Relaxed structures from a DFT study of the asymmetric 48.2° grain boundary (5 -7 1)/(-1 -1 1) (Σ15) in L12 Al3Lu

They can include metastable forms and reference structures, such as a clean host or a free molecule. Learned potentials proposed many of the starting structures, and made any amorphous part.

A form of the boundary (186 Al and 62 Lu atoms), relaxed in r2SCAN:
248
Lattice="10.1897 0 0.0047 5.0948 14.7075 0.0095 -0.0087 3.8642 30.3265" pbc="T T T"
Al 0 0 0
Lu 5.095 0 0
Al 11.89 12.337 0.414
Al 4.246 5.013 0.485
Al 9.36 5.008 0.527
Lu 6.767 12.328 0.46
Al 5.926 2.668 0.903
Al 8.498 9.997 0.944
Lu 13.591 10.01 0.938
Al 11.06 2.66 1.028
Al 2.54 0.303 1.436
Al 7.641 0.32 1.443
Al 5.089 7.668 1.446
Lu 10.177 7.651 1.477
Lu 6.834 5.314 1.935
Al 9.326 12.639 1.901
Al 14.435 12.644 1.895
Al 11.884 5.324 2.028
Al 8.538 2.954 2.436
Al 5.925 10.278 2.437
Al 11.061 10.274 2.427
Lu 3.393 2.976 2.544
Al 5.081 0.549 2.819
Lu 10.175 0.553 2.894
Al 12.739 7.924 2.889
Al 7.62 7.983 2.899
Al 4.2 5.714 3.189
Al 6.794 12.9 3.301
Lu 11.894 12.93 3.288
Al 9.417 5.597 3.536
Al 6.092 3.037 3.586
Lu 8.496 10.581 3.811
Al 10.922 3.286 3.946
Al 13.65 10.65 3.859
Al 2.559 0.772 4.217
Al 7.665 0.859 4.285
Al 10.154 8.2 4.439
Lu 5.091 8.222 4.476
Al 7.031 6.108 4.809
Al 9.296 13.256 4.761
Al 14.389 13.234 4.959
Lu 1.923 5.859 5.159
Al 5.957 11.037 5.342
Al 10.976 10.997 5.304
Lu 8.199 3.535 5.471
Al 5.004 4.535 5.51
Al 12.561 8.76 5.455
Lu 5.105 1.276 5.608
Al 10.222 1.297 5.749
Al 2.753 3.022 5.674
Al 7.75 8.58 5.897
Al 6.73 13.697 5.868
Al 11.877 13.595 6.051
Al 9.27 6.296 6.43
Al 8.47 11.33 6.695
Lu 13.445 11.051 6.9
Al 5.443 9.281 7.298
Lu 10.515 9.052 7.547
Lu 6.205 6.432 7.721
Al 3.349 7.732 7.665
Al 3.494 4.855 7.838
Al 8.494 1.836 7.937
Al 5.979 3.3 7.873
Lu 0.838 3.389 7.917
Al 8.585 13.829 7.856
Al 3.436 1.875 8.024
Al 10.902 12.1 7.995
Al 13.763 13.771 7.955
Al 11.321 6.267 8.066
Al 6.07 15.152 8.116
Al 8.379 4.567 8.198
Lu 6.055 12.149 8.239
Lu 11.117 15.093 8.43
Al 7.715 9.427 8.502
Al 11.88 10.698 10.127
Al 4.231 6.376 10.238
Al 11.966 7.823 10.227
Lu 4.333 9.299 10.158
Lu 9.372 6.379 10.278
Al 4.05 12.159 10.321
Lu 9.248 12.212 10.307
Al 1.739 1.863 10.386
Al 6.908 2.177 10.437
Lu 4.27 3.435 10.374
Al 9.294 3.409 10.419
Al 6.833 4.882 10.364
Al 1.805 4.99 10.354
Lu 14.378 15.136 10.412
Al 6.827 7.816 10.464
Al 9.354 9.278 10.48
Al 11.941 13.42 10.498
Al 6.835 13.844 10.461
Al 9.147 15.186 10.481
Al 6.845 10.645 10.622
Lu 0.878 3.431 12.742
Al 8.523 4.901 12.728
Al 11.061 6.37 12.712
Al 3.421 7.84 12.681
Al 8.515 7.81 12.749
Al 3.393 10.732 12.711
Lu 11.05 15.185 12.7
Al 3.4 1.946 12.778
Al 8.503 1.957 12.781
Al 5.953 3.424 12.775
Al 3.421 4.894 12.753
Lu 5.95 6.339 12.792
Al 5.909 9.272 12.762
Lu 11.063 9.287 12.757
Al 8.501 10.777 12.791
Lu 5.904 12.25 12.754
Al 10.998 12.216 12.765
Al 8.483 13.703 12.773
Al 13.56 13.677 12.791
Al 5.926 15.187 12.786
Lu 7.66 3.421 15.148
Al 10.211 4.893 15.147
Lu 2.568 6.375 15.137
Al 10.189 13.707 15.141
Al 0.003 1.939 15.162
Al 5.098 1.939 15.162
Al 2.564 3.418 15.168
Al 5.101 4.879 15.183
Al 7.658 6.359 15.173
Al 5.092 7.84 15.15
Al 10.208 7.839 15.174
Al 2.55 9.293 15.162
Lu 7.645 9.293 15.162
Al 5.082 10.748 15.151
Al 10.198 10.746 15.174
Al 7.632 12.227 15.152
Lu 12.722 12.211 15.188
Al 5.079 13.693 15.178
Lu 7.63 15.166 15.177
Al 12.725 15.168 15.157
Al 9.363 3.399 17.539
Al 1.73 4.909 17.534
Al 6.789 7.809 17.533
Lu 9.34 12.247 17.532
Al 6.786 16.629 17.544
Al 11.89 16.64 17.547
Lu 4.239 3.401 17.625
Al 6.807 4.883 17.552
Lu 9.386 6.337 17.571
Al 4.292 6.37 17.56
Al 11.897 7.854 17.614
Lu 4.227 9.3 17.567
Al 9.38 9.315 17.563
Al 11.869 10.747 17.644
Al 6.775 10.776 17.575
Al 4.229 12.217 17.613
Al 6.767 13.685 17.597
Al 11.868 13.693 17.571
Al 9.337 15.162 17.55
Lu 14.411 15.155 17.583
Al 8.444 7.942 19.703
Al 6.143 3.4 19.844
Al 3.348 5.166 19.827
Al 5.936 9.308 19.844
Lu 0.912 3.45 19.912
Al 8.455 4.743 19.864
Al 8.463 10.771 19.861
Al 5.995 15.177 19.906
Al 8.382 16.409 19.888
Al 13.551 16.723 19.939
Lu 6.042 6.374 20.018
Al 11.239 6.428 20.003
Lu 5.918 12.207 20.047
Al 13.485 13.597 19.971
Al 8.457 13.704 19.961
Lu 11.02 15.152 19.951
Al 3.324 10.763 20.098
Al 11.059 12.21 20.087
Al 3.41 7.888 20.198
Lu 10.957 9.287 20.167
Al 7.575 9.159 21.823
Lu 4.172 3.493 21.894
Lu 9.235 6.437 22.086
Al 6.91 14.02 22.127
Al 9.22 3.434 22.209
Al 4.388 6.487 22.33
Al 3.969 12.319 22.258
Al 11.854 16.711 22.3
Al 1.526 4.815 22.37
Lu 14.451 15.198 22.407
Al 6.795 16.751 22.388
Al 6.705 4.757 22.468
Al 11.796 13.731 22.487
Al 9.311 15.286 22.451
Lu 9.085 12.154 22.603
Al 11.941 10.854 22.659
Lu 4.775 9.534 22.777
Al 9.847 9.305 23.026
Lu 1.845 7.535 23.424
Al 6.82 7.257 23.63
Al 6.02 12.29 23.894
Al 3.413 4.991 24.274
Al 7.54 10.007 24.428
Al 8.56 4.89 24.457
Al 5.068 17.29 24.575
Al 12.537 15.565 24.65
Lu 10.185 17.31 24.716
Al 10.285 14.051 24.814
Al 2.729 9.827 24.87
Lu 7.091 15.051 24.854
Al 9.332 7.549 24.983
Al 4.314 7.59 25.021
Lu 13.367 12.727 25.165
Al 0.9 5.353 25.366
Al 8.259 12.478 25.516
Al 5.994 5.33 25.563
Lu 10.199 10.364 25.849
Al 5.135 10.387 25.885
Al 7.625 17.727 26.039
Al 12.731 17.815 26.108
Al 4.368 15.301 26.378
Al 1.639 7.937 26.466
Lu 6.794 8.005 26.514
Al 9.198 15.549 26.739
Al 5.872 12.99 26.788
Lu 3.396 5.656 27.037
Al 8.496 5.686 27.023
Al 11.09 12.873 27.135
Al 7.669 10.604 27.426
Al 2.551 10.663 27.436
Lu 5.114 18.033 27.431
Al 10.209 18.038 27.506
Lu 11.896 15.611 27.781
Al 4.229 8.312 27.898
Al 9.365 8.308 27.888
Al 6.752 15.632 27.888
Al 3.406 13.263 28.297
Al 0.854 5.942 28.43
Al 5.964 5.948 28.424
Lu 8.456 13.272 28.389
Lu 5.113 10.936 28.848
Al 10.201 10.918 28.878
Al 7.649 18.266 28.882
Al 12.75 18.283 28.889
Al 4.23 15.926 29.297
Lu 1.699 8.577 29.387
Al 6.792 8.589 29.381
Al 9.364 15.918 29.422
Al 5.93 13.578 29.797
Al 11.044 13.574 29.84
Al 3.4 6.249 29.911
Lu 8.523 6.258 29.864
Al 2.539 11.218 30.327
Al 7.634 11.218 30.327

A form of the boundary (186 Al and 62 Lu atoms), relaxed in r2SCAN:
248
Lattice="10.1897 0 0.0016 5.0948 14.7075 0.0165 0.251 4.0209 30.3941" pbc="T T T"
Al 0 0 0
Lu 5.095 0 0
Al 11.886 12.341 0.411
Al 4.257 5.006 0.494
Al 9.369 5.006 0.536
Lu 6.765 12.327 0.454
Al 5.938 2.663 0.92
Lu 13.573 9.993 0.903
Al 11.061 2.668 1.03
Al 8.488 9.996 0.951
Al 2.542 0.31 1.431
Al 7.64 0.324 1.44
Al 5.093 7.664 1.436
Lu 10.184 7.65 1.478
Lu 6.847 5.314 1.934
Al 9.317 12.636 1.895
Al 14.414 12.646 1.872
Al 11.893 5.321 2.047
Al 8.55 2.963 2.449
Al 5.917 10.262 2.399
Al 11.044 10.279 2.414
Lu 3.403 2.971 2.548
Al 5.093 0.57 2.825
Lu 10.188 0.575 2.898
Al 12.733 7.932 2.907
Al 7.638 7.983 2.894
Al 4.225 5.694 3.213
Al 6.773 12.915 3.281
Lu 11.86 12.936 3.286
Al 6.107 3.056 3.622
Al 9.431 5.601 3.553
Lu 8.478 10.609 3.848
Al 13.592 10.611 3.808
Al 10.944 3.293 3.954
Al 2.558 0.76 4.246
Al 7.677 0.869 4.285
Lu 5.093 8.203 4.409
Al 10.19 8.233 4.447
Al 7.023 6.091 4.805
Al 14.357 13.193 4.758
Al 9.305 13.265 4.803
Lu 1.944 5.866 5.181
Al 5.885 10.893 5.216
Al 11.011 10.996 5.321
Lu 8.24 3.543 5.52
Al 12.611 8.774 5.521
Lu 5.12 1.252 5.639
Al 5.031 4.521 5.572
Al 2.773 3.012 5.708
Al 10.264 1.306 5.813
Al 7.743 8.568 5.864
Lu 6.649 13.484 6.075
Al 11.951 13.594 6.077
Al 9.295 6.334 6.421
Al 8.489 11.312 6.816
Lu 13.56 11.165 6.881
Al 5.393 9.138 7.18
Lu 10.503 9.084 7.544
Lu 6.251 6.429 7.758
Al 3.366 7.719 7.753
Al 14.252 13.892 7.786
Al 6.097 3.319 7.92
Al 3.568 4.906 7.89
Al 8.786 13.914 7.894
Al 8.659 1.955 8.04
Lu 0.957 3.489 8.006
Al 10.944 12.078 7.986
Al 3.61 1.967 8.059
Al 11.344 6.321 8.086
Al 8.477 4.641 8.234
Al 6.054 11.532 8.159
Al 6.279 15.302 8.214
Al 7.682 9.249 8.503
Lu 11.361 15.089 8.468
Lu 4.497 9.382 10.118
Al 12.051 10.749 10.077
Al 12.077 7.906 10.243
Al 4.349 12.279 10.231
Al 4.325 6.44 10.278
Lu 9.459 6.48 10.305
Al 1.856 1.896 10.438
Lu 4.368 3.487 10.419
Al 6.934 4.941 10.406
Al 1.91 5.085 10.383
Lu 9.492 12.315 10.427
Al 6.89 13.75 10.37
Al 7.017 2.245 10.471
Al 9.391 3.497 10.461
Al 6.914 7.849 10.526
Al 9.437 9.397 10.461
Al 9.25 15.213 10.461
Lu 14.495 15.232 10.474
Al 6.999 10.822 10.578
Al 12.162 13.433 10.592
Al 11.175 6.461 12.727
Al 3.541 7.944 12.697
Al 3.526 10.835 12.713
Lu 11.168 15.246 12.711
Al 3.522 2.012 12.817
Al 8.618 2.04 12.82
Lu 1 3.505 12.75
Al 6.064 3.495 12.807
Al 3.534 4.977 12.777
Al 8.638 4.987 12.757
Lu 6.059 6.424 12.823
Al 8.635 7.905 12.773
Al 6.038 9.374 12.771
Lu 11.185 9.383 12.759
Al 8.634 10.869 12.832
Lu 6.041 12.327 12.823
Al 8.592 13.794 12.808
Al 6.064 15.253 12.817
Al 11.149 12.298 12.857
Al 13.715 13.789 12.875
Lu 2.676 6.466 15.146
Al 5.223 2.027 15.195
Al 10.318 2.027 15.196
Al 2.685 3.504 15.193
Lu 7.779 3.512 15.176
Al 5.219 4.97 15.212
Al 10.328 4.98 15.159
Al 7.777 6.449 15.188
Al 5.208 7.935 15.176
Al 10.332 7.934 15.193
Lu 7.77 9.38 15.195
Al 12.865 9.38 15.196
Al 5.208 10.827 15.197
Al 10.332 10.826 15.214
Al 7.763 12.312 15.202
Lu 12.864 12.295 15.244
Al 5.212 13.781 15.231
Al 10.321 13.791 15.177
Lu 7.761 15.249 15.213
Al 12.855 15.257 15.197
Al 1.825 4.972 17.514
Al 4.391 6.462 17.533
Al 9.476 3.508 17.573
Al 6.948 4.967 17.582
Lu 9.499 6.434 17.567
Al 6.906 7.892 17.557
Lu 4.355 9.377 17.631
Al 9.502 9.387 17.619
Al 6.905 10.856 17.617
Lu 9.481 12.337 17.567
Al 6.902 13.774 17.633
Al 12.006 13.784 17.613
Al 9.476 15.266 17.583
Lu 14.54 15.256 17.64
Al 6.922 16.72 17.57
Al 12.018 16.749 17.573
Lu 4.372 3.515 17.679
Al 12.014 7.925 17.676
Al 11.999 10.817 17.693
Al 4.365 12.3 17.663
Al 3.378 5.328 19.797
Al 8.541 7.939 19.812
Lu 1.046 3.529 19.916
Al 6.29 3.548 19.929
Al 6.103 9.364 19.928
Al 8.627 10.912 19.864
Al 6.149 15.264 19.929
Al 8.523 16.516 19.919
Al 8.65 5.011 20.02
Lu 6.048 6.446 19.962
Al 13.63 13.676 20.007
Al 8.606 13.82 19.983
Lu 11.173 15.274 19.971
Al 13.684 16.865 19.951
Al 3.463 10.855 20.147
Lu 6.082 12.281 20.085
Al 11.215 12.321 20.111
Al 11.191 6.482 20.159
Al 3.489 8.012 20.312
Lu 11.044 9.379 20.272
Lu 4.179 3.672 21.921
Al 7.858 9.512 21.887
Al 9.261 3.458 22.176
Al 9.486 7.229 22.23
Al 7.063 14.12 22.155
Al 4.196 12.44 22.304
Al 6.881 16.806 22.35
Al 11.93 16.794 22.331
Al 4.596 6.682 22.403
Lu 14.583 15.272 22.384
Al 6.754 4.846 22.496
Al 11.972 13.855 22.5
Al 9.443 15.442 22.47
Al 1.288 4.868 22.603
Al 12.174 11.042 22.637
Lu 9.289 12.331 22.631
Lu 5.037 9.677 22.846
Al 10.147 9.623 23.21
Lu 1.98 7.596 23.509
Al 7.052 7.449 23.574
Al 6.245 12.427 23.969
Al 3.589 5.166 24.313
Lu 8.891 5.277 24.315
Al 7.797 10.193 24.525
Al 5.276 17.455 24.577
Al 12.768 15.749 24.682
Al 10.509 14.239 24.818
Lu 10.42 17.508 24.751
Al 2.93 9.986 24.869
Lu 7.3 15.218 24.869
Al 4.529 7.765 25.068
Al 9.655 7.868 25.174
Lu 13.597 12.895 25.209
Al 6.235 5.496 25.587
Al 1.183 5.568 25.632
Al 8.517 12.67 25.584
Al 5.35 10.528 25.943
Lu 10.448 10.558 25.981
Al 7.863 17.892 26.105
Al 12.982 18.001 26.144
Al 4.596 15.467 26.435
Lu 7.062 8.152 26.541
Al 1.948 8.15 26.582
Al 6.109 13.16 26.836
Al 9.433 15.705 26.768
Lu 3.68 5.825 27.104
Al 8.767 5.846 27.109
Al 11.315 13.067 27.177
Al 2.807 10.829 27.483
Al 7.902 10.778 27.496
Lu 5.352 18.186 27.492
Al 10.447 18.191 27.565
Lu 12.137 15.79 27.841
Al 6.99 15.797 27.941
Al 4.496 8.482 27.976
Al 9.623 8.499 27.991
Al 3.647 13.439 28.343
Al 1.126 6.115 28.518
Al 6.223 6.125 28.494
Lu 8.694 13.447 28.456
Lu 5.356 11.11 28.911
Al 7.901 18.437 28.95
Al 10.447 11.096 28.953
Al 12.998 18.451 28.958
Al 7.052 8.765 29.438
Al 4.479 16.093 29.36
Lu 1.967 8.768 29.487
Al 9.602 16.098 29.47
Lu 8.775 6.434 29.936
Al 6.171 13.755 29.853
Al 11.283 13.754 29.896
Al 3.654 6.42 29.979
Al 2.798 11.375 30.394
Al 7.893 11.375 30.394

A form of the boundary (195 Al and 65 Lu atoms), relaxed in r2SCAN:
260
Lattice="10.1897 0 0.004 5.0948 14.7075 0.0149 -3.5471 -2.0936 32.0626" pbc="T T T"
Al 0 0 0
Al 5.095 0 0
Al 4.251 4.993 0.44
Lu 9.318 4.99 0.495
Al 11.882 12.35 0.463
Al 6.802 12.352 0.506
Lu 5.948 2.654 0.945
Al 13.565 10.014 0.881
Al 0.85 2.651 0.96
Al 8.508 10.011 0.995
Al 7.65 0.329 1.433
Al 5.089 7.667 1.446
Al 10.193 7.66 1.434
Lu 2.532 0.293 1.468
Al 1.69 5.296 1.928
Al 6.79 5.291 1.919
Lu 4.272 12.66 1.923
Al 9.317 12.661 1.996
Al 3.407 2.936 2.417
Al 8.475 2.941 2.439
Al 5.994 10.302 2.397
Lu 11.027 10.324 2.533
Al 2.522 7.888 2.833
Al -0.014 0.637 2.88
Al 5.08 0.577 2.875
Lu 7.637 7.915 2.866
Al 11.811 13.085 3.124
Lu 4.252 5.594 3.352
Al 9.332 5.578 3.393
Al 3.544 10.329 3.547
Al 6.859 12.932 3.479
Lu 0.846 3.252 3.857
Al 5.984 3.294 3.862
Al 8.359 10.615 3.935
Al 10.221 8.079 4.199
Al 5.156 8.189 4.325
Al 2.521 0.841 4.402
Lu 7.628 0.873 4.407
Al 1.713 5.899 4.822
Al 4.458 13.452 4.766
Al 6.817 5.871 4.872
Lu 9.547 13.194 5.081
Al 3.392 3.568 5.257
Al 8.489 3.624 5.299
Lu 5.654 10.88 5.35
Al 12.622 11.887 5.383
Al 4.935 1.392 5.458
Al 10.415 10.342 5.583
Lu 2.623 8.581 5.667
Al 0.076 1.178 5.846
Al 7.602 8.558 5.756
Al 4.352 6.28 6.291
Lu 9.401 6.284 6.341
Al 6.672 13.565 6.385
Al 0.793 3.821 6.824
Lu 5.938 3.79 6.959
Al 7.993 1.782 7.175
Lu 2.756 1.567 7.413
Al 5.365 8.846 7.512
Al 5.88 0.337 7.628
Al 1.801 6.549 7.642
Al 6.888 6.532 7.741
Al 3.252 10.621 7.72
Lu 8.339 10.728 7.686
Al 11.031 12.163 7.662
Lu 13.767 13.704 7.655
Al 3.228 4.358 7.782
Al 10.886 9.078 7.845
Al 8.744 13.596 7.944
Al 5.692 11.731 8.055
Al 8.653 4.155 8.369
Al 0.001 1.717 8.582
Lu 4.284 6.577 9.306
Al 9.143 6.489 9.742
Al 4.309 3.349 9.853
Lu 1.244 4.504 9.855
Al 4.289 0.494 9.977
Lu 7.159 1.91 9.964
Al 6.584 4.861 9.95
Al 6.824 8.007 10.008
Al 11.694 13.678 9.989
Lu 6.599 13.899 9.966
Al 11.707 7.697 10.074
Al 9.276 9.166 10.063
Al 4.275 9.402 10.089
Lu 11.76 10.729 10.126
Al 4.192 12.082 10.13
Al 9.3 12.304 10.125
Al 6.69 10.728 10.205
Al -0.054 1.916 11.16
Al 3.428 4.909 12.079
Al 5.897 6.339 12.204
Al 5.833 0.446 12.343
Lu 3.233 1.943 12.343
Al 5.842 3.392 12.307
Lu 8.478 4.728 12.281
Al 10.922 6.36 12.314
Al 8.378 7.729 12.359
Lu 3.3 7.822 12.424
Al 5.904 9.221 12.391
Al 10.946 9.241 12.446
Al 5.883 12.173 12.411
Al 8.464 13.698 12.357
Lu 13.553 13.748 12.366
Lu 8.473 10.748 12.478
Al 3.337 10.754 12.456
Al 11.004 12.236 12.454
Al 0.963 0.137 12.699
Al 8.073 1.902 12.714
Al 1.004 3.732 12.691
Lu -0.064 1.924 14.809
Al 5.04 1.924 14.766
Lu 5.01 4.866 14.768
Al 2.455 6.276 14.766
Al 7.562 6.308 14.777
Al 5.033 7.771 14.814
Lu 10.11 7.786 14.819
Al 7.563 9.237 14.831
Al 2.485 9.251 14.842
Lu 5.041 10.714 14.832
Al 7.558 12.22 14.831
Al 12.673 12.202 14.823
Lu 10.116 13.677 14.811
Al 7.571 0.406 14.87
Al 2.527 0.472 14.874
Al 2.533 3.351 14.882
Al 7.555 3.444 14.852
Al 10.053 4.883 14.874
Al 10.125 10.728 14.86
Al 5.001 13.656 14.872
Al 6.749 -1.014 17.194
Al -0.923 0.44 17.242
Al 4.192 0.422 17.235
Al 1.625 1.914 17.205
Lu 6.709 1.928 17.234
Al 4.187 3.404 17.235
Al 9.265 3.391 17.224
Lu 1.64 4.856 17.247
Al 1.697 7.759 17.192
Al 4.195 9.198 17.213
Al 9.217 9.291 17.184
Al 4.18 12.236 17.196
Al 9.223 12.17 17.192
Lu 1.634 -1.035 17.255
Al 6.717 4.871 17.252
Al 4.189 6.334 17.288
Al 9.295 6.366 17.3
Lu 6.74 7.776 17.298
Al 6.711 10.718 17.3
Lu 11.814 10.718 17.257
Al 10.746 8.91 19.375
Al 3.677 10.74 19.352
Al 10.787 12.505 19.367
Al 0.746 0.406 19.612
Lu 3.277 1.894 19.588
Al 8.414 1.888 19.61
Al 0.804 3.401 19.62
Lu 8.45 4.82 19.642
Lu -1.803 -1.106 19.7
Al 3.286 -1.056 19.709
Al 5.867 0.469 19.655
Al 5.846 3.42 19.675
Al 3.372 4.912 19.707
Lu 8.517 10.699 19.723
Al 5.917 12.196 19.723
Al 0.829 6.282 19.752
Lu 3.272 7.914 19.785
Al 5.908 9.25 19.759
Al 5.853 6.303 19.862
Al 8.322 7.733 19.987
Al 11.804 10.726 20.906
Al 2.45 0.338 21.941
Al 7.558 0.56 21.936
Lu -0.01 1.913 21.94
Al 5.06 1.914 21.861
Al 7.475 3.24 21.977
Al 2.474 3.476 22.003
Al 0.043 4.944 21.992
Lu 5.151 -1.257 22.1
Al 0.056 -1.036 22.077
Al 4.926 4.635 22.058
Al 5.166 7.781 22.116
Lu 4.591 10.732 22.102
Al 7.461 12.148 22.089
Lu 10.506 8.138 22.211
Al 7.441 9.293 22.213
Al 2.607 6.153 22.324
Lu 7.466 6.065 22.76
Al 11.749 10.925 23.484
Al 3.097 8.487 23.697
Al 6.058 0.911 24.011
Al 3.007 -0.954 24.122
Al 0.864 3.564 24.221
Al 8.498 2.021 24.346
Al 4.862 6.11 24.325
Al 8.522 8.284 24.284
Lu -2.017 -1.062 24.411
Al 0.719 0.479 24.404
Lu 3.412 1.914 24.38
Al 9.95 6.093 24.424
Al 5.87 12.305 24.437
Al 6.385 3.796 24.554
Lu 8.994 11.075 24.653
Al 3.757 10.86 24.891
Lu 5.812 8.851 25.107
Al 10.957 8.821 25.242
Al 5.078 -0.923 25.681
Lu 2.349 6.358 25.724
Al 7.399 6.362 25.775
Al 11.675 11.464 26.22
Al 4.148 4.084 26.31
Lu 9.127 4.061 26.399
Al 1.336 2.3 26.482
Al 6.815 11.25 26.607
Al -0.872 0.755 26.683
Lu 6.097 1.762 26.716
Al 3.262 9.018 26.767
Al 8.358 9.074 26.809
Lu 2.203 -0.552 26.984
Al 10.037 6.743 27.244
Al 4.933 6.771 27.193
Al 7.292 -0.81 27.3
Al 6.594 4.453 27.741
Lu 4.122 11.769 27.659
Al 9.23 11.8 27.663
Al 1.529 4.563 27.867
Al 3.391 2.027 28.131
Al 5.766 9.348 28.204
Lu 10.904 9.39 28.209
Al 8.206 2.312 28.519
Al 4.891 -0.29 28.587
Lu 7.498 7.048 28.714
Al 2.418 7.064 28.673
Al -0.061 -0.443 28.942
Lu 4.113 4.727 29.2
Al 9.228 4.754 29.233
Al 11.764 12.005 29.186
Al 6.67 12.065 29.191
Lu 0.723 2.318 29.533
Al 3.275 9.701 29.627
Al 8.343 9.706 29.649
Al 5.756 2.34 29.669
Al 2.433 -0.019 30.07
Lu 7.478 -0.018 30.143
Al 10.061 7.346 30.138
Al 4.96 7.351 30.146
Al 1.557 4.982 30.632
Al 6.662 4.975 30.62
Al 4.1 12.313 30.633
Lu 9.218 12.349 30.598
Al 3.242 2.631 31.07
Lu 5.802 9.988 31.12
Al 10.9 9.991 31.105
Al -1.815 2.628 31.185
Al -0.132 0.292 31.602
Al 4.948 0.29 31.56
Al 7.5 7.648 31.625
Lu 2.432 7.652 31.571
Lu -1 5.26 32.063
Al 4.095 5.26 32.063
